Relaxed structures: F-43m ZnSe(110) on P63/mmc InGaO3(11-20)

3 cells of ZnSe(110) on 1 of InGaO3(11-20), with [001] along [1-100]; the film is strained by +1.9% and +0.4% in the plane and −0.9% along its normal. The learned potential PET-MAD placed the film on the substrate, for up to three pairs of terminations. DFT then relaxed up to 6 Å on each side of the interface, with the rest of the substrate held and the rest of the film rigid, and the same atoms of each slab alone.

The strained slab of F-43m ZnSe(110) alone (30 Se and 30 Zn atoms), relaxed in r2SCAN+rVV10:
60
Lattice="5.753 0 0 0 12.0271 0 0 0 32" pbc="T T F"
Se 5.186 2.65 6.971
Se 5.186 6.659 6.971
Se 5.186 10.668 6.971
Zn 4.061 0.646 7.595
Zn 4.061 4.655 7.595
Zn 4.061 8.664 7.595
Zn 0.763 2.65 9.007
Zn 0.763 6.659 9.007
Zn 0.763 10.668 9.007
Se 2.193 0.645 9.096
Se 2.193 4.654 9.096
Se 2.193 8.663 9.096
Se 5.09 2.646 11.043
Se 5.09 6.655 11.043
Se 5.09 10.664 11.043
Zn 3.658 0.642 11.078
Zn 3.658 4.651 11.078
Zn 3.658 8.66 11.078
Se 2.197 0.636 13.032
Zn 0.773 2.64 13.033
Se 2.197 4.645 13.032
Zn 0.773 6.65 13.033
Se 2.197 8.654 13.032
Zn 0.773 10.659 13.033
Zn 3.65 0.636 15.011
Se 5.074 2.64 15.011
Zn 3.65 4.645 15.011
Se 5.074 6.649 15.011
Zn 3.65 8.654 15.011
Se 5.074 10.658 15.011
Se 2.197 0.636 16.989
Zn 0.773 2.64 16.99
Se 2.197 4.645 16.989
Zn 0.773 6.65 16.99
Se 2.197 8.654 16.989
Zn 0.773 10.659 16.99
Zn 3.65 0.636 18.968
Se 5.074 2.64 18.968
Zn 3.65 4.645 18.968
Se 5.074 6.649 18.968
Zn 3.65 8.654 18.968
Se 5.074 10.658 18.968
Zn 0.78 2.647 20.921
Zn 0.78 6.655 20.921
Zn 0.78 10.665 20.921
Se 2.213 0.641 20.958
Se 2.213 4.65 20.958
Se 2.213 8.659 20.958
Se 5.069 2.649 22.904
Se 5.069 6.658 22.904
Se 5.069 10.667 22.904
Zn 3.639 0.646 22.993
Zn 3.639 4.655 22.993
Zn 3.639 8.664 22.993
Zn 1.184 2.65 24.405
Zn 1.184 6.659 24.405
Zn 1.184 10.668 24.405
Se 2.309 0.645 25.029
Se 2.309 4.654 25.029
Se 2.309 8.664 25.029
